Relaxed surfaces of Y4Se7In2 (C2/m)

Miller indices refer to the conventional cell with roughly a = 7.1 Å, b = 12.3 Å, c = 50.3 Å, beta = 92.7°. A slab's termination, or an adsorbate's site, needn't be the most stable one. Unless it was free, the lattice is the bulk crystal's, which may come from another functional.

A (021) slab (24 In, 84 Se and 48 Y atoms), relaxed in r2SCAN+rVV10 with the first 86 atoms held:
156
Lattice="7.0911 0 0 -1.1814 50.7953 0 0 0 30.3477" pbc="T T F"
Y 4.714 4.737 11.861
Se 1.183 20.726 11.976
Se 2.315 3.141 12.056
Y 5.917 19.127 12.183
Se 2.34 36.242 12.19
Y 0 1.485 12.258
Se 3.57 17.522 12.325
Y -0.007 34.637 12.332
Se 4.727 33.039 12.539
Se 3.595 50.624 12.459
Se 5.885 14.211 12.73
Y 1.196 49.027 12.654
In 2.36 30.824 12.816
Se 5.912 47.405 12.851
Y 3.539 12.617 12.976
Se 0.001 28.612 13.079
In 3.546 45.211 13.118
Se 1.181 11.017 13.156
Y 4.728 27.006 13.273
In 5.91 8.8 13.414
Se 1.179 43.015 13.386
Se 2.363 25.4 13.47
Y 5.895 41.393 13.583
Se 3.547 6.586 13.696
In 0.004 23.189 13.745
Se 3.497 39.797 13.778
Y 1.189 4.989 13.905
Se 5.934 3.383 14.048
Se 4.728 20.973 14.008
Y 1.182 38.141 13.979
Y 2.371 19.372 14.191
Se 5.956 36.485 14.181
Se 0.025 17.78 14.438
Y 3.559 34.886 14.376
Se 1.157 0.072 14.451
Se 1.181 33.266 14.573
Y 4.721 49.273 14.698
Se 2.34 14.468 14.84
In 5.918 31.072 14.84
Se 2.363 47.673 14.878
Y -0.006 12.862 14.984
Se 3.545 28.859 15.11
In 0 45.456 15.136
Se 4.727 11.265 15.193
Y 1.182 27.253 15.305
Se 4.728 43.242 15.418
In 2.364 9.051 15.474
Se 5.911 25.648 15.501
Y 2.37 41.645 15.627
Se 0.001 6.834 15.732
In 3.538 23.434 15.77
Se 0.025 40.039 15.77
Y 4.734 5.234 15.913
Se 1.183 21.24 16.038
Se 2.388 3.64 16.159
Y 5.896 19.621 16.235
Se 2.34 36.727 16.172
Se 3.499 18.022 16.429
Y -0.007 35.135 16.419
Se 4.703 0.329 16.562
Y 1.183 16.366 16.631
Se 4.727 33.534 16.602
Y 1.176 49.518 16.706
Se 5.959 14.71 16.833
In 2.36 31.318 16.865
Se 5.909 47.921 16.914
Y 3.56 13.114 17.027
Se 0.001 29.106 17.141
Se 1.185 11.492 17.225
In 3.545 45.707 17.196
Y 4.728 27.501 17.337
In 5.91 9.296 17.492
Se 2.363 25.895 17.532
Se 1.183 43.49 17.454
Y 5.916 41.89 17.635
Se 3.543 7.102 17.759
In 0.004 23.682 17.795
Se 3.57 40.296 17.881
Y 1.168 5.479 17.957
Se 4.728 21.468 18.072
Se 5.861 3.883 18.151
Y 2.371 19.87 18.278
Se 5.885 36.985 18.286
Y 3.546 2.227 18.353
Se 0.025 18.264 18.42
Y 3.538 35.379 18.427
In 3.339 22.337 7.699
Se 1.12 20.293 7.927
Se 3.742 17.136 8.302
Y 5.943 18.724 8.341
Se 5.748 13.659 8.728
Se -0.073 27.836 8.92
Se 1.307 10.534 9.052
Y 3.536 12.083 9.147
In 5.592 7.989 9.305
Se 2.575 24.729 9.354
Y 4.775 26.433 9.481
Se 3.44 6.072 9.636
In 0.03 22.414 9.664
Se 4.698 20.564 9.93
Se 6.061 2.988 10.069
Y 1.181 4.572 10.063
Y 2.382 18.857 10.083
Se 0.003 17.277 10.313
Y 4.74 15.588 10.498
Se -0.169 50.323 10.5
In 6.142 30.046 10.551
Se 2.38 13.984 10.727
Y 0.021 12.313 10.823
Y 4.684 48.747 10.848
Se 2.468 47.155 10.911
Se 3.581 28.349 10.982
Se 4.758 10.666 11.13
Y 1.207 26.699 11.15
In -0.128 44.857 11.14
In 2.269 8.667 11.189
Se 4.639 42.79 11.419
Se 5.953 25.111 11.521
Se -0.06 6.438 11.629
In 3.534 23.123 11.791
Se 0.166 39.638 11.788
Y 2.405 41.218 11.766
Se 1.186 0.587 18.536
Se 1.158 33.81 18.662
Y -0.046 13.282 18.848
Se 2.198 14.869 18.814
Y 4.741 49.754 18.87
Se 3.438 29.421 19.045
Se 2.389 48.073 18.967
Y 1.185 27.7 19.129
In 5.685 31.387 19.068
Se 4.824 11.702 19.17
Se 6.075 26.176 19.442
In -0.09 46.131 19.392
In 2.361 9.536 19.48
Se 4.678 43.843 19.511
Se -0.094 7.367 19.697
Y 4.774 5.756 19.765
Y 2.354 42.164 19.758
Se -0.015 40.532 19.873
Se 2.533 4.208 20.111
Y 4.707 38.88 20.115
Se 2.346 37.26 20.247
Y 1.163 49.944 20.541
Se 4.557 0.764 20.557
Y -0.035 35.638 20.582
Se 4.656 33.934 20.657
Se -1.059 48.444 21.014
In 2.041 32.274 21.132
In 3.259 45.957 21.365
Y 5.934 42.404 21.469
Se 1.082 43.986 21.553
Se 3.718 40.874 21.878
Y 3.503 35.81 22.251
Se 5.71 37.432 22.296
Se 1.226 34.433 22.786

A (023) slab (24 In, 84 Se and 48 Y atoms), relaxed in r2SCAN+rVV10 with the first 85 atoms held:
156
Lattice="7.0911 0 0 -1.1814 53.6824 0 0 0 30.024" pbc="T T F"
Y 5.896 22.78 11.883
Se 2.363 52.602 11.886
Y 0 4.214 12.128
Y 5.916 46.198 12.057
Y -0.006 15.913 12.2
Se 3.547 9.509 12.371
Se 3.499 21.267 12.436
Y 0.013 39.331 12.373
In 0.004 27.089 12.48
Se 3.546 32.926 12.535
Se 3.57 44.666 12.561
Se 4.776 2.647 12.701
In 0 50.51 12.663
Se 4.727 14.406 12.765
Y 1.189 8.001 12.936
Se 4.727 37.799 12.933
Y 1.183 19.7 13.008
Y 1.182 31.407 13.089
Y 2.377 1.137 13.253
Se 4.728 24.996 13.252
Se 5.934 6.469 13.441
Se 4.728 48.409 13.418
In 2.364 12.313 13.543
Se 5.959 18.133 13.58
Se 5.909 29.888 13.645
In 2.372 35.723 13.692
Se 5.885 41.532 13.705
Y 2.371 23.486 13.817
Se 5.912 53.284 13.813
Y 2.37 46.892 13.957
Y 3.56 16.623 14.132
Se 0.001 10.213 14.297
Se 0.025 21.955 14.319
Y 3.538 40.038 14.307
In 3.55 27.797 14.416
Se -0.001 33.628 14.457
Se 1.157 3.336 14.586
Se 0.025 45.395 14.559
In 3.546 51.208 14.572
Se 1.185 15.088 14.693
Y 4.734 8.695 14.837
Se 1.182 38.52 14.849
Y 4.728 32.109 15.012
Y 5.902 1.84 15.187
Se 1.183 25.698 15.175
Se 1.179 49.13 15.331
Se 2.388 7.199 15.438
In 5.91 13.01 15.452
Se 2.34 18.822 15.465
Se 2.365 30.59 15.567
In 5.905 36.421 15.608
Se 3.544 0.323 15.727
Y 5.917 24.18 15.717
Se 2.34 42.263 15.705
Y 5.895 47.595 15.892
Y -0.006 17.326 16.067
Se 3.543 10.934 16.211
Y -0.007 40.732 16.207
Se 3.57 22.686 16.319
In -0.008 28.495 16.332
Se 3.546 34.33 16.379
Se 3.497 46.085 16.444
In 0 51.905 16.481
Se 4.703 4.066 16.583
Se 4.727 15.809 16.606
Y 1.168 9.399 16.771
Se 4.727 39.222 16.772
Y 1.182 32.811 16.935
Y 1.182 44.518 17.016
Y 2.357 2.534 17.088
Se 4.728 26.419 17.091
Se 5.861 7.888 17.323
Se 4.728 49.812 17.259
In 2.364 13.708 17.361
Se 5.885 19.552 17.463
Se 5.909 31.292 17.489
In 2.36 37.128 17.544
Se 5.956 42.951 17.588
Se -0.001 1.027 17.653
Y 2.351 24.887 17.651
Y 2.37 48.305 17.824
Y 3.546 6.321 17.896
Y 3.539 18.02 17.967
Se 0.001 11.616 18.138
Y 3.559 41.438 18.141
Se 1.156 46.057 7.576
Y 5.978 44.997 8.401
Se 3.431 8.107 8.542
In -0.218 25.593 8.68
Se 3.471 31.168 8.666
Se 3.786 43.334 8.75
Y 1.198 6.734 9.315
Se 4.646 23.637 9.426
Y 1.222 29.948 9.534
Se 6.08 5.154 9.641
Se 4.745 47.099 9.633
In 2.456 10.473 9.68
In 2.606 33.695 9.724
Se 6.117 28.235 9.755
Y 2.377 45.478 9.919
Se 5.754 40.062 9.977
Y 2.369 22.216 10.166
Se 0.019 8.9 10.467
Se 0.166 20.658 10.521
Se 0.029 32.159 10.542
In 3.576 26.137 10.583
Y 3.501 38.689 10.693
Se 0.012 44.013 10.737
In 3.572 49.433 10.73
Se 0.98 1.895 10.883
Y 4.748 7.26 10.896
Y 4.74 30.613 11.121
Se 1.279 37.092 11.098
Y 4.758 42.424 11.172
Se 1.134 24.362 11.288
Y 5.837 0.412 11.553
Se 2.374 5.779 11.582
Se 1.22 47.822 11.556
Se 2.208 17.353 11.682
In 6.135 35.081 11.745
In 5.871 11.583 11.829
Se 2.394 29.144 11.826
Se 2.373 40.883 11.841
Se -0.07 35.121 18.117
Se -0.02 23.319 18.164
In 3.593 52.614 18.196
Se 0.149 46.886 18.332
Se 1.173 4.757 18.442
Y 4.8 10.123 18.472
Se 1.147 16.384 18.454
In 3.376 29.655 18.54
Y 4.805 33.49 18.606
Se 1.159 39.798 18.679
Y 4.702 21.812 18.867
Se 1.056 27.102 18.885
Y 5.889 3.274 19.128
Se 2.565 8.643 19.139
In 5.884 14.782 19.299
Se 2.352 20.195 19.285
Y 5.955 25.55 19.314
Se 2.51 32.237 19.4
Se 2.216 43.595 19.454
Se 3.527 1.637 19.555
In 5.652 38.286 19.561
Y 0.032 41.974 19.841
Se 3.696 24.135 20.043
Y -0.014 18.736 20.103
In 1.091 0.062 20.347
Se 4.557 5.384 20.38
Se 4.709 17.111 20.384
Se 4.806 40.787 20.608
Y 2.349 3.802 20.71
Se 5.672 20.866 21.281
Se 0.115 2.431 21.481
Y 3.474 19.213 21.622
Se 1.211 18.126 22.434

A (113) slab (24 In, 84 Se and 48 Y atoms), relaxed in r2SCAN+rVV10 with the first 104 atoms held:
156
Lattice="7.0905 0 0 -2.3614 54.4195 0 0 0 31.5902" pbc="T T F"
Se 1.202 4.707 12.029
Se 0.046 31.988 12.012
Y 3.551 26.63 12.061
In 3.545 37.811 12.168
Se 1.18 16.471 12.342
Se -0.047 43.634 12.324
Y 3.538 48.993 12.276
In 4.73 22.301 12.507
Se 1.204 28.142 12.617
Y 4.74 33.481 12.62
Se 2.363 0.949 12.665
Se 1.181 50.481 12.891
Y 5.908 17.97 12.95
Se 1.183 39.878 13.009
Y 4.727 45.18 12.95
Se 2.361 34.991 13.235
Y -0.015 2.459 13.281
Se 3.52 7.798 13.283
Se 2.362 24.371 13.34
In -0.005 13.639 13.393
Se 3.545 19.469 13.559
Y -1.175 41.367 13.624
Se 2.41 46.726 13.576
In -1.181 52.548 13.732
Y 1.174 9.31 13.84
Se 4.679 3.952 13.888
Y 0.006 25.869 13.935
Se 3.522 31.233 13.872
In 0.011 37.038 14.071
Se 4.726 15.702 14.238
Se 3.569 42.88 14.18
Y 0.014 48.219 14.184
In 1.172 21.533 14.397
Y 2.362 5.498 14.514
Se 5.907 10.799 14.457
Y 1.174 32.703 14.526
Se 5.908 0.197 14.574
Se 4.749 27.341 14.59
Y 2.362 17.2 14.847
Se 4.726 49.729 14.799
Se 4.724 39.109 14.904
Se 0.046 7.044 15.142
Se -1.18 34.203 15.122
Y 3.55 1.685 15.188
Se 5.907 23.582 15.229
In 3.54 12.863 15.303
Se -1.204 45.971 15.436
Se -0.002 18.699 15.454
Y 2.37 40.608 15.5
In 2.376 51.776 15.635
Se 1.204 3.198 15.744
Y 4.739 8.536 15.747
Y 3.53 25.094 15.843
Se -0.026 30.432 15.846
In 3.532 36.273 15.955
Se 1.181 14.931 16.136
Y 3.538 47.441 16.09
Se 0.022 42.079 16.154
In 4.73 20.767 16.287
Se 2.362 10.048 16.361
Se 1.133 26.586 16.449
Y 4.719 31.945 16.402
Se -0.002 53.847 16.468
Y 5.907 16.43 16.743
Se 1.184 48.941 16.686
Se 1.182 38.321 16.791
Se 3.52 6.289 17
Se 2.361 33.433 17.017
Y 0.005 0.927 17.064
Se 2.362 22.831 17.133
Y -1.183 28.132 17.076
In 0.006 12.097 17.193
Se 3.543 17.928 17.353
Y -1.196 39.831 17.406
Se 2.339 45.17 17.41
In -1.194 51.012 17.519
Se 4.747 2.397 17.718
Y 1.173 7.761 17.655
Se 3.591 29.678 17.702
Y 0.005 24.32 17.751
In -0.001 35.501 17.858
Se 4.724 14.161 18.032
Se 3.498 41.324 18.014
Y -0.007 46.683 17.966
In 1.184 19.991 18.197
Se 5.907 9.259 18.25
Se 4.749 25.832 18.307
Y 1.194 31.171 18.31
Se 3.547 53.059 18.355
Y 2.362 15.66 18.64
Y 1.181 42.87 18.64
Se 4.725 48.171 18.581
Se 4.727 37.568 18.699
Se -1.185 32.681 18.925
Y 3.529 0.149 18.97
Se -0.026 5.488 18.973
In 3.539 11.329 19.083
Se -0.001 17.159 19.249
Y 2.369 39.057 19.314
Se -1.135 44.416 19.266
In 2.363 50.238 19.422
Y 4.718 7.001 19.53
Se 1.133 1.642 19.578
Se -0.024 28.923 19.562
Se 5.823 26.706 7.656
Y 3.593 28.043 8.479
In 4.845 24.282 8.72
Se 1.369 29.61 8.849
Se 1.089 41.568 9.179
Se 2.418 25.857 9.551
Y 0.044 27.432 10.044
Y -1.205 42.755 10.028
Se 3.379 32.845 10.192
In 0.247 39.061 10.195
Se 4.738 17.826 10.438
Se 3.7 44.35 10.44
In 1.192 22.959 10.698
Se 5.77 1.935 10.787
Se 4.754 28.907 10.794
Y 1.132 34.241 10.959
Se 4.753 40.529 11.108
Y 2.367 18.622 11.242
Y 2.388 30.47 11.328
Se 5.965 25.118 11.435
Se -1.11 35.768 11.456
Y 3.474 3.176 11.59
Y 2.358 42.187 11.616
Se 0.196 20.444 11.742
Se -1.333 47.53 11.726
In 2.546 53.865 11.716
Se 0.983 13.186 19.849
In 3.362 34.185 19.875
Se 0.151 40.519 19.864
Y 4.795 30.454 20
Y 3.55 45.863 19.974
Se -0.073 52.282 20.135
Se 2.304 8.512 20.156
Y 5.881 3.16 20.262
Y 5.903 15.008 20.348
Se 1.155 47.521 20.482
Y -2.315 53.809 20.632
Se 3.515 4.723 20.797
Se 2.5 31.695 20.804
In -0.014 10.672 20.892
Se 3.531 15.804 21.152
Se 2.208 43.7 21.15
Se 4.891 0.785 21.398
In -1.429 48.988 21.395
Y 1.135 6.198 21.546
Y 0.023 45.294 21.562
Se 5.851 7.773 22.039
Se 4.819 46.482 22.411
Se 6.9 4.02 22.741
In 3.424 9.348 22.871
Y 4.676 5.587 23.111
Se 2.446 6.924 23.935

A (001) slab (24 In, 84 Se and 48 Y atoms), relaxed in r2SCAN+rVV10:
156
Lattice="7.0905 0 0 0.0011 12.2818 0 0 0 65.7228" pbc="T T F"
Y 7.013 0.003 8.082
Se 4.716 0.003 9.324
Se 1.148 1.979 9.27
Se 4.738 4.02 9.325
Se 1.216 6.145 9.276
Se 4.735 8.264 9.325
Se 1.15 10.307 9.268
Y 5.934 6.143 10.725
Y 2.407 4.192 10.824
Y 2.407 8.094 10.828
Y 5.845 2.16 11.027
Y 5.845 10.125 11.022
Y 2.325 0.002 11.076
Se 3.484 2.064 12.548
Se 0.039 4.125 12.52
Se 3.568 6.141 12.52
Se 0.035 8.163 12.52
Se 3.489 10.223 12.548
Se 7.061 12.281 12.577
In 1.223 6.138 14.598
In 1.154 2.086 14.783
In 4.725 4.127 14.793
In 4.74 8.164 14.789
In 1.144 10.207 14.783
In 4.696 12.275 14.862
Se 2.351 0 17.013
Se 5.898 2.042 17.008
Se 2.364 4.088 16.985
Se 5.902 6.141 16.994
Se 2.363 8.193 17.005
Se 5.898 10.242 16.988
Y 7.089 0.013 18.63
Y 3.541 2.039 18.623
Y 7.075 4.099 18.609
Y 3.546 6.152 18.606
Y 0.005 8.172 18.61
Y 3.522 10.231 18.623
Se 1.194 2.093 20.23
Se 4.677 4.098 20.226
Se 1.199 6.101 20.222
Se 4.75 8.225 20.225
Se 1.126 10.23 20.229
Se 4.744 12.24 20.234
Y 2.361 4.099 21.894
Y 5.902 10.23 21.896
Se 3.518 2.089 23.559
Se 0.044 4.096 23.562
Se 3.518 6.102 23.563
Se 7.063 8.227 23.564
Se 3.588 10.233 23.564
Se 7.064 12.239 23.561
Y 4.716 0.012 25.171
Y 1.171 2.035 25.17
Y 4.738 4.094 25.172
Y 1.172 6.152 25.174
Y 4.717 8.176 25.175
Y 1.191 10.234 25.174
Se 2.36 0.001 26.783
Se 5.906 2.047 26.782
Se 2.361 4.092 26.803
Se 5.906 6.14 26.785
Se 2.36 8.188 26.786
Se 5.905 10.236 26.805
In 3.54 2.054 29.014
In 0.007 4.093 29.015
In 3.54 6.133 29.016
In 7.085 8.195 29.017
In 3.552 10.236 29.015
In 7.086 12.276 29.015
Se 4.728 -0.001 31.244
Se 1.183 2.048 31.244
Se 4.726 4.094 31.244
Se 1.182 6.14 31.244
Se 4.728 8.189 31.244
Se 1.181 10.235 31.244
Y 2.364 0 32.861
Y 5.909 2.047 32.861
Y 2.364 4.094 32.861
Y 5.909 6.141 32.861
Y 2.364 8.188 32.861
Y 5.91 10.235 32.861
Se 0 -0.001 34.479
Se 3.546 2.048 34.479
Se 0.002 4.094 34.479
Se 3.545 6.14 34.479
Se 0 8.189 34.479
Se 3.548 10.235 34.479
In 1.188 2.056 36.707
In 4.721 4.095 36.708
In 1.188 6.135 36.709
In 4.734 8.195 36.708
In 1.177 10.234 36.707
In 4.735 12.275 36.706
Se 2.368 0.001 38.937
Se 5.913 2.048 38.938
Se 2.367 4.096 38.919
Se 5.913 6.142 38.941
Se 2.368 8.188 38.94
Se 5.914 10.234 38.918
Y 0.011 0.012 40.547
Y 3.556 2.036 40.549
Y 3.538 10.236 40.549
Y 7.081 4.094 40.551
Y 3.557 6.154 40.553
Y 0.012 8.176 40.552
Se 1.21 2.086 42.16
Se 4.684 4.093 42.161
Se 1.21 6.099 42.163
Se 4.756 8.231 42.162
Se 1.142 10.237 42.159
Se 4.756 12.243 42.158
Y 2.367 4.089 43.829
Y 5.918 10.241 43.827
Se 3.529 2.087 45.501
Se 0.051 4.09 45.497
Se 3.534 6.095 45.492
Se 7.076 8.23 45.489
Se 3.603 10.24 45.494
Se 7.07 12.246 45.498
Y 4.723 0.016 47.113
Y 1.182 2.036 47.117
Y 4.744 4.09 47.113
Y 1.187 6.15 47.099
Y 4.73 8.175 47.093
Y 1.208 10.239 47.099
Se 5.917 2.047 48.728
Se 2.364 4.101 48.738
Se 5.921 6.146 48.714
Se 2.377 8.188 48.71
Se 5.921 10.228 48.735
Se 2.366 12.277 48.718
In 7.079 0.024 50.934
In 0.003 4.061 50.929
In 3.574 6.102 50.94
In 0.033 8.195 50.861
In 3.585 10.263 50.94
In 3.505 2.05 51.125
Se 4.758 8.19 53.146
Se 4.693 0.025 53.203
Se 1.16 2.048 53.202
Se 4.689 4.064 53.203
Se 1.244 6.124 53.175
Se 1.24 10.247 53.175
Y 2.403 8.187 54.646
Y 5.974 6.028 54.696
Y 5.974 10.345 54.701
Y 2.321 0.094 54.895
Y 2.321 3.996 54.899
Y 5.885 2.046 54.998
Se 3.512 2.043 56.447
Se 7.08 4.169 56.397
Se 0.012 8.185 56.399
Se 7.084 12.206 56.398
Se 3.58 6.209 56.453
Se 3.579 10.163 56.454
Y 4.805 8.186 57.641
